Relaxed point defects in CaSc2O4 (Pnma)

Each is one defect in a periodic cell, named by the atoms that it adds and removes. Nearby atoms may have rearranged, and its site needn't be the most stable one. Unless it was free, the lattice is the bulk crystal's, which may come from another functional.

One O vacancy (Ca16O63Sc32, charge +2), loosely relaxed in r2SCAN:
111
Lattice="-9.4391 -6.2753 0 9.4391 -6.2753 0 0 -6.2753 11.0953" pbc="T T T"
O 1.175 -10.189 0.251
O -8.264 -7.069 0.251
O 1.154 -7.055 0.275
O 1.154 -3.929 0.274
O 3.972 -7.075 0.845
O 3.972 -3.908 0.845
O 4.037 -10.306 0.906
O -5.401 -6.95 0.905
Sc -3.87 -5.49 1.01
Sc -0.766 -10.196 1.185
Sc -0.749 -7.065 1.207
Sc 8.674 -7.063 1.185
Sc 5.404 -5.493 1.233
Sc -0.748 -3.919 1.208
Sc -4.051 -8.626 1.263
Sc 5.388 -8.634 1.263
Ca 2.234 -11.766 1.586
Ca -7.125 -8.627 1.704
Ca 2.314 -8.633 1.703
Ca 2.31 -5.492 1.677
O -2.759 -10.188 1.922
O 6.68 -7.072 1.921
O -2.777 -7.021 1.978
O -2.776 -3.961 1.978
O -0.188 -11.767 2.385
O -0.202 -8.635 2.403
O -0.194 -5.492 2.427
O -0.201 -2.349 2.402
O 4.529 -5.49 3.133
O -4.943 -8.611 3.157
O 4.497 -8.648 3.158
O 2.003 -10.217 3.592
O 1.98 -7.069 3.632
O -7.435 -7.039 3.592
O 1.979 -3.914 3.632
Ca -2.387 -11.768 3.853
Ca -2.416 -8.627 3.862
Ca 7.023 -8.632 3.861
Ca -2.253 -5.49 3.864
Sc 0.694 -11.765 4.289
Sc -5.462 -10.232 4.34
Sc -8.778 -8.629 4.299
Sc 0.659 -8.626 4.299
Sc 3.979 -7.024 4.337
Sc 0.736 -5.491 4.323
Sc 3.882 -10.055 4.488
Sc -5.557 -7.208 4.492
O -0.738 -13.33 4.693
O -0.738 -10.204 4.694
O -0.73 -7.066 4.714
O -0.728 -3.917 4.714
O 5.845 -10.224 5.212
O -3.593 -7.033 5.211
O -3.555 -10.193 5.288
O 5.884 -7.066 5.288
O 3.547 -11.767 5.692
O -5.895 -11.767 5.784
O -5.912 -8.631 5.816
O 3.53 -8.629 5.815
O 0.762 -14.894 6.392
O 0.766 -11.768 6.39
O 0.763 -8.641 6.393
O 0.769 -5.493 6.406
Sc -3.964 -11.766 6.734
Sc 5.477 -11.767 6.698
Sc -0.665 -13.332 6.774
Sc -0.665 -10.207 6.774
Sc 8.785 -10.199 6.799
Sc -3.943 -8.636 6.755
Sc 5.5 -8.62 6.758
Sc -0.654 -7.065 6.799
Ca -7.035 -10.201 7.246
Ca 2.404 -7.056 7.247
Ca 2.368 -13.33 7.304
Ca 2.367 -10.204 7.306
O -1.97 -11.768 7.444
O 7.466 -11.769 7.427
O -1.972 -8.628 7.45
O -1.97 -14.91 7.451
O -4.552 -13.347 7.933
O 4.903 -13.328 7.92
O -4.553 -10.186 7.933
O 4.903 -10.205 7.919
O 0.19 -16.466 8.7
O 0.192 -13.329 8.7
O 0.191 -10.206 8.7
O 0.19 -7.069 8.7
O 2.751 -14.9 9.191
O -6.686 -11.765 9.19
O 2.737 -11.766 9.194
O 2.75 -8.632 9.191
Ca -2.283 -13.35 9.372
Ca -2.283 -10.183 9.372
Ca 7.129 -10.2 9.402
Ca -2.311 -7.057 9.402
Sc -5.407 -13.349 9.842
Sc -5.406 -10.182 9.842
Sc 0.746 -14.901 9.919
Sc 4.059 -13.332 9.853
Sc -8.702 -11.767 9.883
Sc 0.738 -11.768 9.927
Sc 4.058 -10.197 9.853
Sc 0.746 -8.634 9.919
O -3.931 -11.767 10.141
O 5.47 -11.766 10.244
O -3.979 -14.884 10.263
O -3.979 -8.649 10.264
O -1.181 -14.898 10.843
O 8.262 -11.767 10.828
O -1.181 -8.636 10.843
O -1.233 -11.767 10.876

One O vacancy (Ca16O63Sc32), relaxed in r2SCAN:
111
Lattice="-9.4391 -6.2753 0 9.4391 -6.2753 0 0 -6.2753 11.0953" pbc="T T T"
O 1.168 -10.198 0.263
O -8.271 -7.059 0.263
O 1.169 -7.06 0.254
O 1.169 -3.922 0.254
O 3.963 -10.2 0.842
O -5.476 -7.059 0.842
O 3.962 -7.061 0.847
O 3.962 -3.923 0.847
Sc -0.759 -10.196 1.185
Sc -4.054 -8.63 1.247
Sc 5.385 -8.633 1.247
Sc -0.755 -7.06 1.182
Sc 8.68 -7.063 1.185
Sc -4.05 -5.494 1.246
Sc -0.755 -3.923 1.181
Sc 5.389 -5.494 1.254
Ca 2.313 -11.767 1.685
Ca -7.135 -8.63 1.696
Ca 2.304 -8.629 1.696
Ca 2.304 -5.492 1.689
O -2.757 -10.196 1.914
O -2.755 -7.061 1.912
O 6.682 -7.066 1.914
O -2.755 -3.925 1.912
O -0.228 -11.767 2.4
O -0.205 -8.627 2.398
O -0.197 -5.491 2.39
O -0.205 -2.355 2.398
O -4.918 -8.628 3.152
O 4.521 -8.63 3.152
O -4.919 -5.491 3.152
O 4.522 -5.491 3.153
O 1.969 -10.193 3.615
O -7.469 -7.063 3.616
O 1.967 -7.057 3.634
O 1.967 -3.922 3.634
Ca -2.407 -8.627 3.847
Ca 7.033 -8.632 3.847
Ca -2.386 -11.767 3.855
Ca -2.415 -5.492 3.852
Sc 0.69 -11.765 4.279
Sc -8.766 -8.623 4.307
Sc 0.673 -8.63 4.307
Sc 0.664 -5.489 4.296
Sc -5.473 -10.199 4.359
Sc 3.959 -10.197 4.359
Sc -5.48 -7.06 4.359
Sc 3.966 -7.059 4.359
O -0.733 -13.327 4.711
O -0.733 -10.206 4.71
O -0.759 -7.06 4.702
O -0.758 -3.922 4.702
O -3.538 -10.195 5.286
O 5.883 -10.202 5.284
O -3.556 -7.056 5.284
O 5.902 -7.063 5.286
O -5.883 -11.767 5.813
O 3.515 -11.766 5.812
O -5.894 -8.633 5.809
O 3.545 -8.625 5.809
O 0.754 -14.914 6.391
O 0.753 -8.619 6.392
O 0.756 -5.491 6.387
Sc -3.956 -11.767 6.734
Sc 5.466 -11.767 6.734
Sc -3.966 -8.627 6.734
Sc 5.473 -8.631 6.733
Sc -0.69 -13.357 6.787
Sc -0.692 -10.178 6.787
Sc 8.768 -10.203 6.793
Sc -0.671 -7.058 6.793
Ca -7.033 -10.203 7.241
Ca 2.406 -7.054 7.241
Ca 2.425 -13.36 7.261
Ca 2.425 -10.174 7.261
O -1.977 -14.927 7.468
O -1.954 -11.767 7.463
O 7.467 -11.767 7.459
O -1.977 -8.607 7.468
O -4.51 -13.335 7.946
O 4.911 -13.333 7.944
O -4.51 -10.198 7.947
O 4.91 -10.199 7.944
O 0.201 -16.476 8.696
O 0.213 -13.337 8.674
O 0.214 -10.195 8.674
O 0.201 -7.057 8.696
O 2.756 -14.906 9.182
O -6.684 -11.765 9.18
O 2.756 -11.765 9.183
O 2.756 -8.623 9.183
Ca -2.311 -13.335 9.396
Ca -2.312 -10.197 9.396
Ca 7.127 -10.199 9.399
Ca -2.312 -7.058 9.399
Sc -5.386 -13.332 9.847
Sc -5.386 -10.196 9.847
Sc 0.756 -14.903 9.903
Sc 4.051 -13.332 9.856
Sc -8.686 -11.766 9.908
Sc 0.756 -11.766 9.885
Sc 4.051 -10.195 9.856
Sc 0.756 -8.629 9.903
O -3.966 -14.905 10.253
O -3.963 -11.766 10.253
O 5.471 -11.765 10.256
O -3.966 -8.626 10.253
O -1.171 -14.902 10.826
O -1.169 -11.767 10.82
O 8.267 -11.767 10.83
O -1.172 -8.632 10.826

One O vacancy (Ca16O63Sc32, charge +1, atomic moments summing to 0.4 μB), loosely relaxed in r2SCAN:
111
Lattice="-9.4391 -6.2753 0 9.4391 -6.2753 0 0 -6.2753 11.0953" pbc="T T T"
O 1.17 -10.193 0.257
O -8.269 -7.066 0.257
O 1.163 -7.057 0.27
O 1.163 -3.926 0.27
O 3.968 -7.068 0.843
O 3.968 -3.916 0.843
O 3.989 -10.246 0.874
O -5.449 -7.012 0.873
Sc -0.763 -10.197 1.185
Sc -0.752 -7.062 1.195
Sc 8.677 -7.062 1.185
Sc -3.985 -5.492 1.152
Sc 5.396 -5.494 1.238
Sc -0.752 -3.922 1.196
Sc -4.053 -8.63 1.252
Sc 5.386 -8.632 1.252
Ca 2.262 -11.768 1.636
Ca -7.128 -8.627 1.701
Ca 2.311 -8.633 1.7
Ca 2.311 -5.492 1.686
O -2.758 -10.194 1.918
O 6.681 -7.067 1.919
O -2.769 -7.041 1.945
O -2.768 -3.943 1.945
O -0.199 -11.767 2.392
O -0.204 -8.631 2.399
O -0.203 -5.492 2.414
O -0.204 -2.351 2.399
O 4.521 -5.491 3.139
O -4.931 -8.617 3.15
O 4.508 -8.641 3.151
O 1.983 -10.206 3.612
O -7.456 -7.05 3.612
O 1.972 -7.064 3.631
O 1.971 -3.917 3.632
Ca -2.395 -11.767 3.853
Ca -2.414 -8.626 3.856
Ca 7.025 -8.633 3.857
Ca -2.32 -5.492 3.858
Sc 0.683 -11.765 4.296
Sc -5.469 -10.213 4.346
Sc -8.776 -8.626 4.3
Sc 0.663 -8.628 4.3
Sc 3.971 -7.044 4.346
Sc 0.705 -5.49 4.312
Sc 3.93 -10.142 4.412
Sc -5.509 -7.117 4.411
O -0.746 -13.333 4.7
O -0.746 -10.201 4.7
O -0.739 -7.065 4.71
O -0.738 -3.919 4.71
O -3.553 -10.194 5.283
O 5.874 -10.211 5.251
O 5.886 -7.064 5.283
O -3.565 -7.048 5.251
O -5.893 -11.767 5.793
O 3.548 -11.767 5.76
O 3.545 -8.651 5.795
O -5.894 -8.606 5.794
O 0.762 -14.899 6.392
O 0.76 -11.768 6.391
O 0.762 -8.637 6.392
O 0.765 -5.492 6.399
Sc -3.962 -11.767 6.731
Sc 5.48 -11.767 6.714
Sc -3.951 -8.631 6.742
Sc 5.489 -8.628 6.742
Sc -0.666 -13.335 6.785
Sc -0.666 -10.204 6.784
Sc 8.781 -10.199 6.797
Sc -0.658 -7.065 6.797
Ca -7.027 -10.195 7.239
Ca 2.412 -7.063 7.238
Ca 2.392 -13.329 7.272
Ca 2.392 -10.204 7.272
O 7.474 -11.769 7.446
O -1.968 -14.907 7.457
O -1.969 -11.769 7.456
O -1.968 -8.63 7.457
O -4.538 -13.341 7.937
O 4.915 -13.332 7.933
O -4.539 -10.193 7.937
O 4.915 -10.201 7.933
O 0.196 -16.469 8.7
O 0.198 -13.333 8.698
O 0.197 -10.202 8.698
O 0.196 -7.065 8.7
O 2.754 -14.901 9.184
O -6.685 -11.766 9.183
O 2.748 -11.765 9.186
O 2.753 -8.629 9.183
Ca -2.296 -13.341 9.39
Ca -2.296 -10.192 9.39
Ca 7.13 -10.197 9.4
Ca -2.309 -7.059 9.4
Sc -5.398 -13.341 9.847
Sc 4.057 -13.333 9.85
Sc -5.398 -10.189 9.847
Sc 4.057 -10.197 9.85
Sc 0.753 -14.902 9.914
Sc -8.692 -11.767 9.895
Sc 0.749 -11.767 9.917
Sc 0.752 -8.632 9.914
O -3.949 -11.766 10.222
O 5.473 -11.766 10.247
O -3.973 -14.892 10.256
O -3.973 -8.64 10.256
O -1.176 -14.9 10.837
O 8.264 -11.767 10.829
O -1.176 -8.634 10.837
O -1.194 -11.767 10.85
